Relaxed point defects in La2MgTiO6 (P21/c)

Each is one defect in a periodic cell, named by the atoms that it adds and removes. Nearby atoms may have rearranged, and its site needn't be the most stable one. Unless it was free, the lattice is the bulk crystal's, which may come from another functional.

One interstitial Mg atom (La16Mg9O48Ti8, charge +2), loosely relaxed in r2SCAN:
81
Lattice="-11.1167 0 -0.0056 -5.5507 5.5883 7.862 5.5507 5.5883 -7.862" pbc="T T T"
La -2.816 5.346 -5.899
La 2.851 5.279 -5.901
O -5.969 5.679 -5.872
O -0.361 5.426 -5.822
O -4.37 4.063 -4.319
O -3.988 6.806 -4.344
O 1.148 3.907 -4.166
O 1.632 6.585 -4.154
Ti -5.517 5.607 -3.967
Mg -2.816 2.792 -3.899
Mg -8.333 8.384 -3.907
Ti -0.003 5.383 -3.813
O -1.089 7.065 -3.659
O -1.556 4.341 -3.586
O -7.073 4.424 -3.649
O -6.682 7.176 -3.635
O -5.029 5.515 -2.098
La -5.53 8.607 -2.053
La -5.636 2.985 -1.959
O 0.387 5.363 -1.962
La -8.319 5.793 -2.005
La -2.678 5.794 -1.988
O -8.827 8.347 -1.957
O -3.14 8.272 -1.965
La -0.085 8.605 -1.971
O -8.724 2.702 -1.864
O -3.262 2.715 -1.862
La -0.014 2.856 -1.913
O -6.796 7.304 -0.466
O -7.125 4.458 -0.423
O -1.223 7.209 -0.35
O -1.262 1.639 -0.267
Mg -5.5 5.865 -0.264
O -1.605 9.94 -0.301
O -7.212 9.969 -0.312
O -6.779 1.625 -0.249
O -1.695 4.349 -0.231
Ti -8.349 8.408 -0.056
Mg -11.112 0.014 0.003
Ti -8.361 2.775 0.027
Ti -2.804 2.785 0.007
Mg -0.028 5.58 0.013
Ti -2.779 8.361 -0.042
Mg -5.564 11.114 -0.035
O -4.323 9.493 0.218
O -3.901 1.113 0.328
O -9.525 6.847 0.255
O -3.887 6.791 0.286
O -9.875 9.591 0.298
O -9.492 1.294 0.382
O -4.5 3.908 0.411
O -9.847 3.976 0.405
Mg -6.231 4.203 1.239
O -2.477 2.83 1.948
O -7.632 3.083 1.893
La -11.105 8.263 1.92
La -5.549 8.262 1.945
O -7.951 8.414 1.891
O -2.373 8.452 1.907
La -11.153 2.63 1.991
La -2.852 5.386 1.981
La -8.612 5.593 2.031
O -11.522 5.738 2.014
O -6.11 5.899 1.985
La -5.203 2.073 2.131
O -4.531 3.995 3.515
O -9.952 4.066 3.581
O -4.035 6.722 3.624
O -9.656 6.835 3.683
Mg -8.262 2.825 3.852
Ti -11.188 5.63 3.935
Mg -13.896 8.344 3.943
Ti -5.601 5.623 3.97
O -12.694 4.427 4.19
O -7.111 4.457 4.324
O -12.328 7.136 4.289
O -6.766 7.144 4.323
O -10.739 5.479 5.833
O -5.118 5.569 5.857
La -13.845 5.754 5.909
La -8.342 5.753 5.928

One interstitial Ti atom (La16Mg8O48Ti9, charge +4), loosely relaxed in r2SCAN:
81
Lattice="-11.1167 0 -0.0056 -5.5507 5.5883 7.862 5.5507 5.5883 -7.862" pbc="T T T"
Mg -5.523 5.588 -7.827
La 2.784 5.399 -5.875
O -0.547 5.95 -5.935
O -5.857 5.682 -5.779
La -3.252 5.001 -5.491
O 1.095 4.111 -4.372
O 1.515 6.802 -4.208
O -4.51 3.867 -4.112
O -4.059 6.746 -4.086
Mg -2.737 8.331 -3.981
Mg 2.731 2.825 -3.933
Ti -0.041 5.641 -3.906
Ti -5.716 5.654 -3.83
O -1.611 4.414 -3.668
O -7.175 4.457 -3.606
O -6.795 7.157 -3.603
O -1.165 7.152 -3.539
O -8.88 2.763 -1.967
La -5.447 3.022 -2.046
La -0.183 2.983 -2.007
O -5.19 5.531 -1.992
O 0.376 5.476 -2.044
La -8.388 5.904 -2.012
La -5.47 8.488 -1.995
O -3.074 2.603 -1.904
La -2.746 5.828 -1.903
O -8.724 8.442 -1.866
O -3.104 8.374 -1.905
La -0.069 8.585 -1.922
O -6.694 1.685 -0.602
O -1.626 4.369 -0.324
O -7.27 4.475 -0.349
O -1.218 7.221 -0.251
O -6.741 7.383 -0.285
O -1.126 1.678 -0.186
Ti -8.468 3.095 -0.216
O -1.619 9.971 -0.232
O -7.346 10.313 -0.059
Mg -5.292 11.102 -0.102
Ti -2.744 2.776 0.006
Mg -5.566 5.614 -0.012
Mg -0.02 5.591 -0.014
Ti -8.396 8.371 0.044
Ti -2.768 8.395 0.025
O -4.328 3.94 0.208
O -9.45 6.795 0.234
O -9.277 1.148 0.297
O -3.854 1.195 0.335
O -9.941 3.976 0.322
O -3.915 6.812 0.266
O -4.337 9.499 0.347
O -9.947 9.478 0.422
Ti -7.457 0.912 0.777
O -7.738 2.634 1.721
O -2.434 2.94 1.941
La -2.773 5.474 1.918
O -2.392 8.449 1.942
La -11.159 2.644 2.004
La -8.338 5.459 2.029
O -11.506 5.643 2.001
O -5.919 5.606 1.994
La -11.201 8.063 1.965
La -5.523 8.163 1.955
O -7.971 8.346 1.964
La -5.29 2.813 2.077
O -9.854 4 3.487
O -4.025 6.788 3.62
O -4.264 4.13 3.727
O -9.556 6.704 3.654
Ti -11.074 5.545 3.939
Ti -5.548 5.603 3.925
Mg -13.868 2.841 3.96
Mg -8.317 8.233 3.985
O -7.038 4.361 4.136
O -12.546 4.338 4.232
O -12.271 7.092 4.244
O -6.714 7.102 4.21
La -13.932 5.675 5.678
O -10.595 5.346 5.824
O -5.202 5.5 5.872
La -8.214 5.676 5.892

One interstitial Ti atom (La16Mg8O48Ti9, charge +3, atomic moments summing to 0.9 μB), loosely relaxed in r2SCAN:
81
Lattice="-11.1167 0 -0.0056 -5.5507 5.5883 7.862 5.5507 5.5883 -7.862" pbc="T T T"
Mg -5.535 5.573 -7.827
La 2.781 5.41 -5.875
O -0.588 5.977 -5.9
O -5.878 5.671 -5.783
La -3.208 4.966 -5.502
O 1.098 4.114 -4.378
O 1.515 6.804 -4.215
O -4.501 3.855 -4.122
O -4.04 6.734 -4.121
Mg -2.734 8.34 -3.977
Mg 2.738 2.823 -3.939
Ti -0.049 5.645 -3.938
Ti -5.7 5.66 -3.843
O -1.608 4.402 -3.661
O -7.163 4.458 -3.601
O -6.784 7.155 -3.598
O -1.171 7.154 -3.512
O 0.372 5.482 -2.051
O -8.87 2.731 -1.992
La -5.471 3.038 -2.043
La -0.139 2.99 -1.991
O -5.155 5.545 -2.002
La -8.395 5.878 -1.996
La -5.476 8.498 -2.001
O -3.103 2.598 -1.901
La -2.73 5.826 -1.911
O -8.722 8.427 -1.875
O -3.119 8.366 -1.9
La -0.06 8.578 -1.918
O -6.673 1.665 -0.612
O -7.226 4.505 -0.384
O -1.62 4.357 -0.326
O -6.727 7.392 -0.284
O -1.153 1.654 -0.213
Ti -8.394 3.062 -0.218
O -1.225 7.217 -0.249
O -1.623 9.965 -0.242
O -7.38 10.295 -0.07
Ti -2.749 2.769 0.003
Mg -5.555 5.62 -0.016
Mg -0.006 5.583 -0.017
Ti -8.372 8.396 0.027
Ti -2.777 8.399 0.029
O -4.313 3.954 0.223
O -9.447 6.802 0.232
O -9.388 1.162 0.333
O -9.921 3.982 0.303
O -3.915 6.817 0.285
O -4.345 9.519 0.346
O -3.881 1.202 0.354
O -9.956 9.462 0.421
Ti -7.575 1.015 0.808
O -7.76 2.76 1.781
O -2.405 2.927 1.934
La -2.769 5.454 1.928
O -2.385 8.462 1.939
La -11.114 2.64 1.955
La -8.344 5.429 1.993
O -11.501 5.632 2.001
O -5.931 5.609 2
La -11.188 8.055 1.963
La -5.521 8.154 1.956
O -7.961 8.324 1.968
La -5.301 2.798 2.066
O -9.874 3.986 3.508
O -4.019 6.782 3.6
O -4.269 4.116 3.709
O -9.543 6.68 3.653
Ti -11.069 5.539 3.942
Ti -5.544 5.599 3.933
Mg -13.86 2.834 3.951
Mg -8.313 8.215 3.994
O -12.558 4.348 4.239
O -7.038 4.372 4.171
O -12.259 7.097 4.229
O -6.696 7.106 4.238
La -13.91 5.69 5.696
O -10.606 5.348 5.833
O -5.172 5.485 5.874
La -8.228 5.68 5.901
Mg -10.921 5.537 7.785

O in place of one La atom (La15Mg8O49Ti8, charge +1), loosely relaxed in r2SCAN:
80
Lattice="-11.1167 0 -0.0056 -5.5507 5.5883 7.862 5.5507 5.5883 -7.862" pbc="T T T"
La -2.965 5.296 -5.917
La 2.775 5.409 -5.859
O -5.964 5.644 -5.859
O -0.55 5.682 -5.891
O 1.407 6.836 -4.395
O -3.989 6.752 -4.27
O -4.378 4.04 -4.225
O 1.156 4.105 -4.245
Ti -0.037 5.611 -4.163
Mg 2.731 2.803 -3.901
Ti -5.596 5.659 -3.885
Mg 2.736 8.317 -3.897
Mg -2.779 8.366 -3.94
O -6.663 7.222 -3.778
O -7.019 4.33 -3.696
O -1.414 4.393 -3.485
O -1.126 7.062 -3.443
La -5.571 2.949 -2.064
La -0.092 2.82 -2.007
O -5.146 5.579 -2.034
La -2.756 5.772 -1.981
La -5.649 8.539 -1.976
O -8.839 2.577 -1.899
O -3.202 2.655 -1.934
O -3.255 8.307 -1.909
O -8.759 8.485 -1.903
La -0.037 8.626 -1.929
O -9.199 5.301 -1.8
O -7.949 5.347 -1.72
O -7.375 4.521 -0.622
O -1.522 4.328 -0.447
O -1.23 7.166 -0.376
O -1.271 1.6 -0.293
O -6.77 1.784 -0.308
O -1.62 9.918 -0.337
O -7.226 10.01 -0.291
O -6.718 7.342 -0.186
Mg -5.558 5.667 -0.06
Ti -8.353 8.319 -0.072
Mg -5.587 0.031 -0.019
Ti -8.472 2.704 0.01
Ti -2.795 2.79 -0.032
Ti -2.808 8.386 -0.011
Mg -0.044 11.167 0.003
Mg -11.13 5.566 0.133
O -4.367 3.988 0.194
O -9.535 1.229 0.348
O -3.95 1.25 0.341
O -3.937 6.826 0.344
O -9.915 9.562 0.324
O -4.317 9.569 0.336
O -9.91 3.944 0.387
O -9.578 6.866 0.366
La -5.491 2.708 1.899
O -7.858 3.006 1.851
O -2.418 2.968 1.874
La -5.573 8.196 1.92
O -7.949 8.483 1.939
O -2.357 8.47 1.918
La -11.166 2.629 2.012
La -8.442 5.443 2.01
La -2.841 5.444 2.001
O -6.032 5.572 1.957
O -11.593 5.68 2.037
La -11.096 8.239 1.979
O -9.937 4.052 3.593
O -4.377 4.082 3.623
O -9.638 6.785 3.636
O -4.115 6.812 3.555
Ti -11.15 5.581 3.94
Ti -5.591 5.566 3.902
Mg -8.343 8.368 3.936
O -12.645 4.377 4.231
O -6.789 7.092 4.204
O -7.086 4.369 4.275
O -12.35 7.096 4.271
O -5.162 5.571 5.838
O -10.729 5.491 5.855
La -13.878 5.659 5.87
La -8.347 5.717 5.897

O in place of one La atom (La15Mg8O49Ti8, charge -1), loosely relaxed in r2SCAN:
80
Lattice="-11.1167 0 -0.0056 -5.5507 5.5883 7.862 5.5507 5.5883 -7.862" pbc="T T T"
La -2.927 5.438 -5.954
La 2.8 5.462 -5.906
O -0.534 5.719 -5.859
O -5.908 5.751 -5.909
O 1.235 4.122 -4.492
O 1.44 6.862 -4.406
O -4.263 4.125 -4.281
O -3.989 6.762 -4.212
Ti 0.051 5.584 -4.074
Mg 2.774 2.863 -3.996
Mg -2.785 2.817 -3.924
O -6.887 4.25 -3.891
Ti -5.61 5.614 -3.901
Mg -8.341 8.312 -3.908
Mg -2.767 8.343 -3.901
O -6.649 7.204 -3.753
O -1.386 4.338 -3.509
O -1.121 7.037 -3.423
La -0.154 2.822 -1.953
La -5.672 3 -1.974
O -8.824 3.37 -1.962
O -8.924 4.851 -1.994
O 0.761 5.213 -1.994
O -5.162 5.499 -2.022
La -2.761 5.722 -2.002
La -5.644 8.48 -1.968
O -3.268 2.732 -1.913
O -3.251 8.305 -1.921
O -8.75 8.506 -1.905
La -0.005 8.553 -1.926
O -6.962 1.55 -0.521
O -1.362 1.518 -0.358
O -1.468 4.261 -0.423
O -1.251 7.118 -0.425
O -7.121 9.913 -0.302
O -1.57 9.881 -0.341
O -6.758 7.263 -0.191
Mg -5.587 0.02 -0.02
Ti -2.793 2.817 -0.008
O -6.929 4.134 -0.038
Mg -11.037 5.573 0.033
Mg -5.59 5.612 -0.021
Ti -8.338 8.297 -0.042
Ti -2.773 8.354 -0.018
O -9.584 1.368 0.091
Ti -8.292 2.856 0.141
O -4.187 4.099 0.334
O -3.969 6.853 0.308
O -9.841 9.632 0.338
O -4.249 9.618 0.324
O -4.051 1.334 0.358
O -9.588 6.943 0.439
O -9.755 4.055 0.55
La -5.492 2.737 1.923
O -2.334 2.913 1.889
La -5.557 8.255 1.892
O -2.327 8.359 1.87
O -7.899 8.504 1.937
O -7.899 2.647 1.964
La -11.087 2.652 2.018
La -8.378 5.507 1.986
La -2.82 5.493 2
O -11.595 5.709 2.033
O -5.953 5.724 2.044
La -11.057 8.315 2.014
O -9.883 4.097 3.58
O -4.329 4.105 3.577
O -9.649 6.832 3.614
O -4.084 6.878 3.736
Ti -11.141 5.6 3.938
Ti -5.557 5.595 3.937
O -7.045 4.337 4.222
O -12.607 4.359 4.227
O -6.83 7.064 4.293
O -12.399 7.08 4.352
O -10.676 5.456 5.842
O -5.152 5.475 5.84
La -13.849 5.585 5.932
La -8.334 5.693 5.881
Mg -5.562 5.601 7.832

O in place of one La atom (La15Mg8O49Ti8, charge -3), loosely relaxed in r2SCAN:
80
Lattice="-11.1167 0 -0.0056 -5.5507 5.5883 7.862 5.5507 5.5883 -7.862" pbc="T T T"
La -2.8 5.413 -5.911
La 2.769 5.4 -5.885
O -5.956 5.652 -5.866
O -0.433 5.656 -5.835
O 1.274 4.03 -4.558
O 1.489 6.865 -4.419
O -3.98 6.744 -4.26
O -4.282 4.076 -4.214
Mg -8.318 2.811 -3.935
Mg -2.734 2.81 -3.904
Ti -5.612 5.601 -3.881
Ti 0.151 5.6 -3.906
Mg -8.327 8.322 -3.908
O -6.936 4.295 -3.739
O -6.613 7.224 -3.737
O -1.158 7.178 -3.679
O -1.359 4.37 -3.498
O 1.246 5.053 -2.382
O -5.091 5.533 -2.008
La -2.688 5.769 -2.029
La -5.623 8.507 -1.955
La -0.016 8.574 -1.986
O -8.739 2.557 -1.926
O -3.223 2.7 -1.902
La 0.006 2.914 -1.916
La -5.638 3.038 -1.945
O 0.235 5.969 -1.864
O -3.225 8.263 -1.932
O -8.755 8.464 -1.901
O -1.58 4.358 -0.351
O -1.604 9.943 -0.369
O -6.782 1.587 -0.316
O -1.232 1.608 -0.315
O -1.246 7.217 -0.34
O -7.145 9.943 -0.299
O -7.069 4.243 -0.224
O -6.736 7.287 -0.202
Ti -8.311 2.857 -0.06
Ti -8.349 8.302 -0.053
Ti -2.769 2.81 0.017
Mg -5.591 5.609 -0.027
Ti -2.758 8.361 0.007
Mg -11.098 11.162 -0.004
Mg -5.538 11.161 0.014
Mg -11.088 5.623 0.085
O -9.502 1.23 0.327
O -3.921 1.239 0.33
O -9.885 3.963 0.317
O -4.282 3.987 0.34
O -3.924 6.812 0.327
O -9.866 9.571 0.333
O -4.28 9.555 0.301
O -9.536 6.901 0.496
La -5.576 2.593 1.943
O -7.957 2.882 1.913
O -2.296 2.925 1.903
La -8.362 5.394 1.932
La -5.562 8.247 1.918
O -2.271 8.425 1.885
La -11.018 2.548 1.971
La -2.812 5.405 1.977
O -11.562 5.715 2.041
O -5.995 5.689 2.019
La -11.01 8.295 2.038
O -7.896 8.535 1.956
O -9.941 4.032 3.575
O -4.388 4.046 3.582
O -9.542 6.747 3.633
O -4.011 6.771 3.592
Mg -8.333 2.788 3.919
Ti -11.108 5.579 3.94
Ti -5.537 5.6 3.916
O -12.642 4.415 4.25
O -7.095 4.43 4.25
O -12.248 7.124 4.303
O -6.706 7.139 4.296
O -5.107 5.511 5.84
O -10.658 5.439 5.852
La -8.306 5.772 5.897
La -13.818 5.706 5.952

O in place of one La atom (La15Mg8O49Ti8, charge -5), loosely relaxed in r2SCAN:
80
Lattice="-11.1167 0 -0.0056 -5.5507 5.5883 7.862 5.5507 5.5883 -7.862" pbc="T T T"
La -2.843 5.27 -5.947
O -5.992 5.627 -5.895
O -0.441 5.62 -5.877
La 2.749 5.375 -5.834
O 1.484 6.822 -4.366
O -3.907 6.659 -4.28
O -4.391 4.003 -4.201
O 1.202 4.064 -4.223
Mg -2.809 8.355 -3.964
Mg -8.32 2.796 -3.912
Mg -2.812 2.784 -3.918
Ti -5.611 5.589 -3.929
Ti 0.07 5.618 -3.874
O -6.475 7.258 -3.949
O -7.004 4.355 -3.706
O -1.54 4.389 -3.686
O -1.143 7.193 -3.681
Mg -8.34 8.208 -3.622
La 0.016 3.001 -1.968
La -5.674 3.068 -1.976
O 0.178 5.496 -2.032
O -5.099 5.583 -2.011
La -2.689 5.746 -2.04
O -8.754 2.612 -1.922
O -3.267 2.709 -1.908
O -7.736 7.334 -1.853
O -3.149 8.196 -1.907
La -5.637 8.336 -1.909
La -0.222 8.637 -1.938
O -9.207 9.055 -1.929
O -7.176 9.886 -0.363
O -6.78 1.579 -0.334
O -1.23 1.661 -0.331
O -1.646 4.361 -0.311
O -1.203 7.233 -0.252
Ti -8.322 8.202 -0.318
O -1.677 9.974 -0.337
O -7.071 4.241 -0.237
Ti -8.306 2.841 -0.045
Ti -2.788 2.795 0.028
Mg -11.084 5.606 -0.036
Mg -5.581 5.604 0.02
Mg -5.56 11.11 -0.019
Mg -0.013 11.162 0.002
O -6.503 7.362 0.123
Ti -2.812 8.317 0.067
O -9.504 1.221 0.316
O -3.914 1.186 0.322
O -4.331 3.949 0.337
O -9.885 3.954 0.26
O -3.837 6.731 0.34
O -9.551 6.856 0.37
O -4.309 9.5 0.367
O -9.931 9.563 0.408
La -11.044 2.551 1.93
La -5.567 2.565 1.943
O -7.946 2.899 1.905
O -2.356 2.885 1.892
La -8.394 5.434 1.902
O -2.317 8.469 1.937
La -2.791 5.33 2.027
O -11.535 5.638 2.022
La -10.987 8.21 1.956
La -5.69 8.273 2.042
O -8.023 8.45 1.95
O -6.042 5.652 2.051
O -4.456 4.062 3.514
O -9.957 3.987 3.553
O -9.553 6.694 3.645
O -4.023 6.76 3.61
Ti -5.56 5.588 3.91
Ti -11.123 5.512 3.969
O -12.678 4.39 4.244
O -7.161 4.444 4.261
O -12.253 7.107 4.293
O -6.731 7.199 4.258
O -10.638 5.385 5.847
O -5.255 5.623 5.839
La -13.92 5.687 5.94
La -8.295 5.812 5.893

O in place of one La atom (La15Mg8O49Ti8, charge -2, atomic moments summing to 0.8 μB), loosely relaxed in r2SCAN:
80
Lattice="-11.1167 0 -0.0056 -5.5507 5.5883 7.862 5.5507 5.5883 -7.862" pbc="T T T"
La -2.912 5.4 -5.939
O -5.968 5.682 -5.891
O -0.506 5.678 -5.868
La 2.783 5.408 -5.848
O 1.421 6.861 -4.446
O 1.181 4.077 -4.31
O -4.309 4.073 -4.232
O -3.996 6.743 -4.237
Ti 0.015 5.619 -4.08
Mg -8.338 2.809 -3.921
Mg -2.757 2.805 -3.912
Ti -5.638 5.605 -3.895
Mg 2.76 8.314 -3.914
Mg -2.78 8.36 -3.921
O -6.951 4.282 -3.792
O -6.65 7.215 -3.771
O -1.405 4.397 -3.474
O -1.156 7.095 -3.499
La 0.003 2.929 -1.96
La -5.665 3.026 -1.967
O -5.163 5.536 -2.019
O -9.08 5.563 -1.955
O 0.681 5.609 -1.981
La -2.782 5.756 -2
La -5.673 8.488 -1.971
O -8.752 2.62 -1.919
O -3.258 2.69 -1.916
O -3.272 8.289 -1.914
O -8.759 8.462 -1.899
La -0.005 8.573 -1.944
O -6.799 1.56 -0.356
O -1.248 1.604 -0.376
O -1.521 4.333 -0.434
O -1.254 7.175 -0.391
O -1.608 9.924 -0.362
O -7.15 9.93 -0.32
O -7.021 4.186 -0.155
O -6.746 7.285 -0.167
Ti -8.315 2.83 -0.041
Ti -2.76 2.801 -0.017
Mg -5.607 5.611 -0.029
Ti -8.353 8.301 -0.04
Ti -2.783 8.372 -0.01
Mg -5.547 11.159 -0.016
Mg -11.079 5.612 0.051
O -9.523 1.243 0.309
O -3.933 1.252 0.342
O -9.85 3.975 0.343
O -4.239 4.035 0.299
O -3.946 6.826 0.325
O -9.876 9.58 0.339
O -4.283 9.576 0.367
O -9.586 6.932 0.498
La -5.548 2.697 1.861
O -7.918 2.805 1.939
O -2.306 2.931 1.874
La -8.378 5.397 1.915
La -5.556 8.208 1.929
O -2.332 8.425 1.893
La -11.041 2.578 1.97
La -2.814 5.426 1.985
O -11.573 5.692 2.025
O -5.998 5.676 2.024
La -11.05 8.28 2.037
O -7.883 8.539 1.954
O -9.925 4.036 3.553
O -4.378 4.05 3.564
O -9.56 6.745 3.616
O -4.038 6.787 3.598
Ti -11.108 5.565 3.929
Ti -5.542 5.583 3.925
O -12.641 4.395 4.238
O -7.077 4.394 4.258
O -12.27 7.106 4.286
O -6.716 7.137 4.299
O -10.66 5.422 5.838
O -5.109 5.486 5.833
La -13.825 5.711 5.929
La -8.311 5.75 5.874
Mg -5.552 5.585 7.841

O in place of one La atom (La15Mg8O49Ti8, charge -4, atomic moments summing to 0.9 μB), loosely relaxed in r2SCAN:
80
Lattice="-11.1167 0 -0.0056 -5.5507 5.5883 7.862 5.5507 5.5883 -7.862" pbc="T T T"
La -2.822 5.322 -5.915
O -5.995 5.639 -5.892
O -0.439 5.633 -5.875
La 2.743 5.371 -5.842
O 1.48 6.817 -4.379
O -3.93 6.672 -4.27
O -4.38 4.01 -4.204
O 1.179 4.045 -4.238
Mg -2.811 8.354 -3.964
Mg -8.329 2.798 -3.907
Ti -5.617 5.59 -3.921
Ti 0.072 5.613 -3.878
O -6.496 7.265 -3.893
Mg -8.338 8.26 -3.792
O -7.005 4.351 -3.722
O -1.542 4.391 -3.683
O -1.154 7.189 -3.68
La 0.028 3.029 -1.962
La -5.678 3.061 -1.97
O 0.181 5.518 -2.032
O -5.119 5.586 -2.009
La -2.696 5.734 -2.044
La -0.221 8.586 -1.953
O -8.757 2.606 -1.921
O -3.257 2.714 -1.908
O -3.169 8.211 -1.911
La -5.624 8.413 -1.912
O -9.122 8.954 -1.927
O -7.911 7.371 -1.817
O -6.784 1.575 -0.337
O -1.225 1.648 -0.35
O -1.639 4.354 -0.312
O -1.229 7.219 -0.266
O -7.17 9.893 -0.347
O -1.658 9.951 -0.344
O -7.066 4.232 -0.221
Ti -8.354 8.264 -0.177
Ti -8.315 2.841 -0.049
Ti -2.779 2.79 0.021
Mg -11.085 5.61 -0.028
Mg -5.579 5.592 0.017
O -6.568 7.32 0.037
Mg -5.558 11.122 -0.013
Mg -11.115 11.156 -0.006
Ti -2.815 8.319 0.061
O -9.499 1.216 0.321
O -3.909 1.185 0.312
O -9.884 3.961 0.271
O -4.317 3.95 0.33
O -3.871 6.749 0.345
O -9.572 6.882 0.423
O -4.315 9.505 0.356
O -9.892 9.565 0.41
La -11.034 2.548 1.929
La -5.574 2.57 1.93
O -7.956 2.885 1.908
O -2.345 2.871 1.904
La -8.385 5.419 1.907
O -7.988 8.459 1.936
O -2.333 8.459 1.934
La -2.792 5.338 2.006
O -11.543 5.651 2.029
La -11.018 8.226 1.989
La -5.655 8.239 2.001
O -6.027 5.663 2.053
O -4.434 4.046 3.517
O -9.958 3.99 3.564
O -9.548 6.702 3.645
O -4.014 6.749 3.611
Ti -5.543 5.579 3.921
Mg -8.347 8.372 3.939
Ti -11.119 5.528 3.954
O -12.67 4.391 4.25
O -7.143 4.428 4.264
O -12.251 7.112 4.293
O -6.709 7.188 4.276
O -10.641 5.375 5.848
O -5.205 5.541 5.843
La -13.884 5.714 5.937
La -8.293 5.806 5.887

O in place of one Mg atom (La16Mg7O49Ti8, charge +2), loosely relaxed in r2SCAN:
80
Lattice="-11.1167 0 -0.0056 -5.5507 5.5883 7.862 5.5507 5.5883 -7.862" pbc="T T T"
O -6.134 5.885 -6.213
La -2.835 5.344 -5.925
La 2.554 5.355 -5.857
O -0.395 5.718 -5.835
O -4.422 4.074 -4.35
O -4.059 6.76 -4.347
O 1.147 4.02 -4.242
O 1.544 6.748 -4.213
Mg -2.789 2.803 -3.925
Ti -0.037 5.625 -3.915
Mg -8.335 8.375 -3.942
Mg -2.786 8.376 -3.91
Ti -5.491 5.612 -3.753
O -7.062 4.468 -3.707
O -1.558 4.419 -3.635
O -6.675 7.137 -3.65
O -1.165 7.158 -3.577
La 0.029 2.974 -2.054
La -5.606 2.884 -1.987
O 0.387 5.448 -2.017
O -5.047 5.468 -1.997
La -8.345 5.788 -1.983
O -3.149 2.638 -1.874
O -8.721 2.706 -1.936
La -2.613 5.771 -1.924
O -3.229 8.222 -1.896
O -8.747 8.292 -1.926
La -5.635 8.613 -1.925
La -0.031 8.703 -1.863
O -1.736 9.899 -0.451
O -7.136 4.363 -0.393
O -6.77 7.198 -0.351
O -6.751 1.675 -0.278
O -1.547 4.227 -0.345
O -1.242 7.179 -0.281
O -7.192 9.95 -0.286
O -1.073 1.466 -0.232
Mg -5.572 0.017 0.019
Ti -8.305 2.864 -0.02
Mg -11.096 5.554 -0.005
Mg -5.565 5.595 0.003
Ti -2.826 8.325 0.038
Ti -8.352 8.355 -0.007
Ti -2.897 2.859 0.07
O -0.369 0.362 0.281
O -3.886 1.219 0.329
O -9.856 3.961 0.269
O -4.322 3.967 0.325
O -9.47 6.758 0.291
O -9.864 9.438 0.341
O -4.356 9.524 0.328
O -9.357 1.242 0.357
O -3.932 6.784 0.361
O -2.314 2.904 1.907
O -7.938 2.97 1.922
La -11.059 8.154 1.939
O -7.917 8.394 1.923
O -2.333 8.509 1.901
La -5.599 2.646 2.041
La -11.016 2.777 2.018
La -8.346 5.477 1.988
O -11.502 5.592 2.024
O -5.995 5.671 1.986
La -5.564 8.17 1.964
La -2.797 5.431 2.052
O -4.36 4.04 3.546
O -9.599 6.79 3.645
O -4.024 6.796 3.582
O -9.929 4.054 3.708
Ti -5.54 5.593 3.93
Mg -13.873 8.391 3.911
Ti -11.137 5.603 3.956
O -7.073 4.397 4.239
O -12.289 7.148 4.212
O -6.729 7.141 4.242
O -12.645 4.414 4.266
O -5.086 5.505 5.751
La -8.333 5.758 5.82
O -10.713 5.56 5.874
La -13.919 5.764 5.968

O in place of one Mg atom (La16Mg7O49Ti8, charge -2), loosely relaxed in r2SCAN:
80
Lattice="-11.1167 0 -0.0056 -5.5507 5.5883 7.862 5.5507 5.5883 -7.862" pbc="T T T"
La -2.866 5.377 -5.952
La 2.508 5.385 -5.964
O -5.36 5.898 -6.018
O -0.395 5.737 -5.873
O -6.353 4.916 -5.701
O -4.377 3.996 -4.286
O 1.169 4.042 -4.32
O 1.555 6.759 -4.273
O -3.872 6.697 -4.142
Ti -5.531 5.569 -3.983
Mg -8.326 2.805 -3.946
Ti -0.034 5.64 -3.922
O -6.682 7.124 -3.799
O -1.541 4.449 -3.672
O -1.092 7.198 -3.561
O -7.079 4.354 -3.411
O -5.131 5.539 -2.066
O -3.203 2.767 -1.957
La -0.017 2.94 -1.985
La -5.602 3.021 -1.986
O 0.435 5.418 -2.039
La -8.309 5.741 -1.992
La -2.764 5.809 -2.022
O -8.743 8.271 -1.965
La -5.582 8.543 -2.017
O -8.769 2.693 -1.946
O -3.243 8.251 -1.931
La -0.027 8.759 -1.849
O -6.701 1.69 -0.356
O -7.171 4.402 -0.352
O -6.75 7.229 -0.383
O -1.779 9.919 -0.393
O -1.264 1.773 -0.342
O -1.647 4.43 -0.322
O -1.203 7.25 -0.324
O -7.207 9.972 -0.347
Ti -8.308 2.791 -0.019
Ti -2.773 2.856 -0.048
Mg -5.564 5.604 -0.038
Mg 0.008 5.593 -0.04
Ti -8.335 8.365 -0.045
Ti -2.778 8.381 -0.013
O -9.26 1.241 0.248
O -3.936 1.243 0.254
O -9.887 3.944 0.277
O -4.362 3.985 0.275
O -9.436 6.734 0.272
O -3.943 6.787 0.299
O -9.87 9.392 0.269
O -4.387 9.529 0.329
La -5.507 2.645 1.926
La -11.141 2.694 1.853
O -7.859 2.936 1.909
O -2.389 2.955 1.885
La -2.82 5.453 1.943
La -11.057 8.139 1.925
La -5.528 8.179 1.945
O -7.895 8.436 1.882
O -2.376 8.404 1.903
La -8.373 5.388 1.951
O -11.543 5.637 1.99
O -6.011 5.7 1.974
O -9.97 3.986 3.542
O -4.392 4.051 3.548
O -9.566 6.738 3.599
O -4.026 6.788 3.568
Mg -8.314 2.798 3.925
Mg -2.785 2.797 3.894
Ti -11.108 5.57 3.937
Ti -5.546 5.596 3.9
Mg -8.328 8.389 3.898
O -7.11 4.451 4.249
O -12.274 7.11 4.239
O -6.716 7.179 4.227
O -12.641 4.396 4.255
O -5.112 5.539 5.735
O -10.627 5.441 5.818
La -13.92 5.786 5.913
La -8.221 5.837 5.926
Mg -11.135 5.598 7.804
